Relaxed crystal structures

LaCdB5O10 (P21/c), relaxed in r2SCAN:
{"group": "P2_1/c", "cell": {"a": 8.787, "b": 7.903, "c": 12.904, "beta": 131.68}, "sites": [["La", "4e", 0.0436, 0.1772, 0.234], ["Cd", "4e", 0.4851, 0.5902, 0.876], ["B", "4e", 0.0847, 0.6729, 0.6012], ["B", "4e", 0.1477, 0.6031, 0.9997], ["B", "4e", 0.2744, 0.0303, 0.0567], ["B", "4e", 0.3404, 0.5795, 0.257], ["B", "4e", 0.4756, 0.1747, 0.9081], ["O", "4e", 0.0242, 0.7301, 0.9823], ["O", "4e", 0.0949, 0.1098, 0.9228], ["O", "4e", 0.1259, 0.5532, 0.8903], ["O", "4e", 0.1989, 0.715, 0.2272], ["O", "4e", 0.2213, 0.5296, 0.6383], ["O", "4e", 0.2953, 0.5349, 0.1282], ["O", "4e", 0.3131, 0.0744, 0.8068], ["O", "4e", 0.3279, 0.6205, 0.5148], ["O", "4e", 0.4234, 0.1692, 0.4226], ["O", "4e", 0.4502, 0.1417, 0.1408]]}

Ca2PbY2O4(BO3)2 (P21/c), relaxed in r2SCAN:
{"group": "P2_1/c", "cell": {"a": 6.294, "b": 10.503, "c": 6.49, "beta": 104.27}, "sites": [["Pb", "2a", 0, 0, 0], ["Y", "4e", 0.119, 0.3295, 0.0244], ["Ca", "4e", 0.5785, 0.1223, 0.1522], ["B", "4e", 0.3552, 0.9057, 0.3905], ["O", "4e", 0.9526, 0.1703, 0.1755], ["O", "4e", 0.206, 0.1241, 0.8809], ["O", "4e", 0.3462, 0.9429, 0.1857], ["O", "4e", 0.2015, 0.9488, 0.4927], ["O", "4e", 0.5179, 0.8255, 0.4978]]}

TlMgB5O10 (P21/c), relaxed in r2SCAN:
{"group": "P2_1/c", "cell": {"a": 8.51, "b": 7.637, "c": 12.243, "beta": 129.88}, "sites": [["Tl", "4e", 0.0715, 0.1921, 0.2647], ["Mg", "4e", 0.4516, 0.5997, 0.8638], ["B", "4e", 0.0785, 0.6808, 0.5894], ["B", "4e", 0.1624, 0.6095, 0.98], ["B", "4e", 0.2873, 0.0366, 0.0648], ["B", "4e", 0.3315, 0.5672, 0.2381], ["B", "4e", 0.4726, 0.1797, 0.907], ["O", "4e", 0.0326, 0.7346, 0.9637], ["O", "4e", 0.1094, 0.1271, 0.9394], ["O", "4e", 0.1371, 0.5761, 0.8588], ["O", "4e", 0.1721, 0.6873, 0.2035], ["O", "4e", 0.2346, 0.5406, 0.649], ["O", "4e", 0.3051, 0.5262, 0.1056], ["O", "4e", 0.311, 0.0963, 0.7874], ["O", "4e", 0.3381, 0.6086, 0.5092], ["O", "4e", 0.4239, 0.1613, 0.4324], ["O", "4e", 0.469, 0.1494, 0.1566]]}

LiPbB5O10 (P21/c), relaxed in r2SCAN:
{"group": "P2_1/c", "cell": {"a": 8.425, "b": 7.829, "c": 12.048, "beta": 129.7}, "sites": [["Pb", "4e", 0.0859, 0.2014, 0.2799], ["Li", "4e", 0.4744, 0.615, 0.8623], ["B", "4e", 0.0771, 0.6774, 0.5853], ["B", "4e", 0.1539, 0.6089, 0.9718], ["B", "4e", 0.295, 0.034, 0.0722], ["B", "4e", 0.3241, 0.5657, 0.2312], ["B", "4e", 0.469, 0.1713, 0.9089], ["O", "4e", 0.0314, 0.7425, 0.9541], ["O", "4e", 0.1177, 0.1323, 0.9465], ["O", "4e", 0.122, 0.5732, 0.8463], ["O", "4e", 0.1563, 0.6827, 0.1922], ["O", "4e", 0.2287, 0.544, 0.6469], ["O", "4e", 0.2861, 0.5218, 0.0946], ["O", "4e", 0.3043, 0.0914, 0.7861], ["O", "4e", 0.3404, 0.6037, 0.5082], ["O", "4e", 0.4157, 0.1772, 0.4358], ["O", "4e", 0.4757, 0.1407, 0.1671]]}

TlCaB5O10 (P21/c), relaxed in r2SCAN:
{"group": "P2_1/c", "cell": {"a": 8.455, "b": 7.898, "c": 12.515, "beta": 128.99}, "sites": [["Ca", "4e", 0.06, 0.1929, 0.2538], ["Tl", "4e", 0.4279, 0.6084, 0.8592], ["B", "4e", 0.0668, 0.6936, 0.5804], ["B", "4e", 0.1656, 0.6074, 0.9775], ["B", "4e", 0.2823, 0.0423, 0.0629], ["B", "4e", 0.3279, 0.5637, 0.2303], ["B", "4e", 0.4708, 0.1634, 0.9036], ["O", "4e", 0.0385, 0.7288, 0.9649], ["O", "4e", 0.1202, 0.1424, 0.9482], ["O", "4e", 0.1532, 0.5707, 0.8667], ["O", "4e", 0.1726, 0.6855, 0.1987], ["O", "4e", 0.214, 0.5417, 0.6366], ["O", "4e", 0.3011, 0.5257, 0.1025], ["O", "4e", 0.3114, 0.0927, 0.7823], ["O", "4e", 0.3421, 0.5918, 0.5107], ["O", "4e", 0.4226, 0.182, 0.4298], ["O", "4e", 0.4684, 0.1419, 0.1685]]}

Tl2MgB4O10 (P21/c), relaxed in r2SCAN:
{"group": "P2_1/c", "cell": {"a": 4.529, "b": 7.336, "c": 9.311, "beta": 92.12}, "sites": [["Mg", "2a", 0, 0, 0], ["Tl", "4e", -0.0098, 0.0986, 0.3352], ["B", "4e", 0.4689, 0.2593, 0.0853], ["B", "4e", 0.5344, 0.4054, 0.3373], ["O", "4e", 0.2462, 0.3863, 0.0366], ["O", "4e", 0.6587, 0.2982, 0.4645], ["O", "4e", 0.6609, 0.3281, 0.2055], ["O", "4e", 0.3187, 0.0902, 0.1434], ["O", "4e", 0.2205, 0.4134, 0.3344]]}

TlZnB5O10 (P21/c), relaxed in r2SCAN:
{"group": "P2_1/c", "cell": {"a": 8.586, "b": 7.698, "c": 12.281, "beta": 130.69}, "sites": [["Tl", "4e", 0.0758, 0.1921, 0.2705], ["Zn", "4e", 0.4663, 0.6064, 0.8632], ["B", "4e", 0.0776, 0.6851, 0.5872], ["B", "4e", 0.1549, 0.6085, 0.9739], ["B", "4e", 0.288, 0.0346, 0.0672], ["B", "4e", 0.326, 0.5622, 0.2342], ["B", "4e", 0.477, 0.1765, 0.912], ["O", "4e", 0.0323, 0.7374, 0.9596], ["O", "4e", 0.1104, 0.1292, 0.9449], ["O", "4e", 0.128, 0.5761, 0.8528], ["O", "4e", 0.1646, 0.6789, 0.1966], ["O", "4e", 0.239, 0.5474, 0.6523], ["O", "4e", 0.2939, 0.5206, 0.0993], ["O", "4e", 0.313, 0.0995, 0.7876], ["O", "4e", 0.3341, 0.6047, 0.5062], ["O", "4e", 0.4291, 0.1686, 0.4417], ["O", "4e", 0.4725, 0.1438, 0.1633]]}

TlCdB5O10 (P21/c), relaxed in r2SCAN:
{"group": "P2_1/c", "cell": {"a": 8.5, "b": 7.95, "c": 12.47, "beta": 129.82}, "sites": [["Tl", "4e", 0.07, 0.1989, 0.2721], ["Cd", "4e", 0.4424, 0.6053, 0.861], ["B", "4e", 0.0673, 0.683, 0.577], ["B", "4e", 0.1525, 0.6113, 0.9712], ["B", "4e", 0.2895, 0.0373, 0.0687], ["B", "4e", 0.3222, 0.5663, 0.2264], ["B", "4e", 0.4633, 0.1633, 0.8986], ["O", "4e", 0.0314, 0.7398, 0.9553], ["O", "4e", 0.1231, 0.1395, 0.9514], ["O", "4e", 0.1355, 0.5758, 0.8554], ["O", "4e", 0.1629, 0.6873, 0.1908], ["O", "4e", 0.2142, 0.5434, 0.6351], ["O", "4e", 0.2828, 0.5255, 0.0929], ["O", "4e", 0.3027, 0.0862, 0.7792], ["O", "4e", 0.3468, 0.596, 0.514], ["O", "4e", 0.4118, 0.1829, 0.4222], ["O", "4e", 0.4734, 0.1385, 0.1735]]}

TlZnB5O10 (Ibam), relaxed in r2SCAN:
{"group": "Ibam", "cell": {"a": 6.381, "b": 8.489, "c": 12.66}, "sites": [["Tl", "4a", 0, 0, 0.25], ["Zn", "4c", 0, 0, 0], ["B", "4b", 0.5, 0, 0.25], ["B", "16k", 0.1182, 0.3076, 0.1007], ["O", "8j", 0.1597, 0.3692, 0], ["O", "16k", 0.0626, 0.1551, 0.1123], ["O", "16k", 0.1438, 0.4063, 0.1851]]}

TlZnB5O10 (P21/c), relaxed in r2SCAN:
{"group": "P2_1/c", "cell": {"a": 8.339, "b": 7.886, "c": 12.536, "beta": 129.45}, "sites": [["Zn", "4e", 0.0773, 0.2509, 0.2905], ["Tl", "4e", 0.4244, 0.6095, 0.8598], ["B", "4e", 0.0619, 0.6902, 0.5723], ["B", "4e", 0.1578, 0.6224, 0.9677], ["B", "4e", 0.2946, 0.0355, 0.0695], ["B", "4e", 0.3124, 0.5642, 0.2189], ["B", "4e", 0.4517, 0.163, 0.893], ["O", "4e", 0.0305, 0.7426, 0.9546], ["O", "4e", 0.1275, 0.1355, 0.9552], ["O", "4e", 0.1446, 0.59, 0.8548], ["O", "4e", 0.1494, 0.6809, 0.1837], ["O", "4e", 0.2239, 0.55, 0.6387], ["O", "4e", 0.2921, 0.5324, 0.0908], ["O", "4e", 0.2955, 0.0931, 0.7691], ["O", "4e", 0.3584, 0.5945, 0.5175], ["O", "4e", 0.3898, 0.1874, 0.4185], ["O", "4e", 0.4804, 0.1411, 0.1755]]}
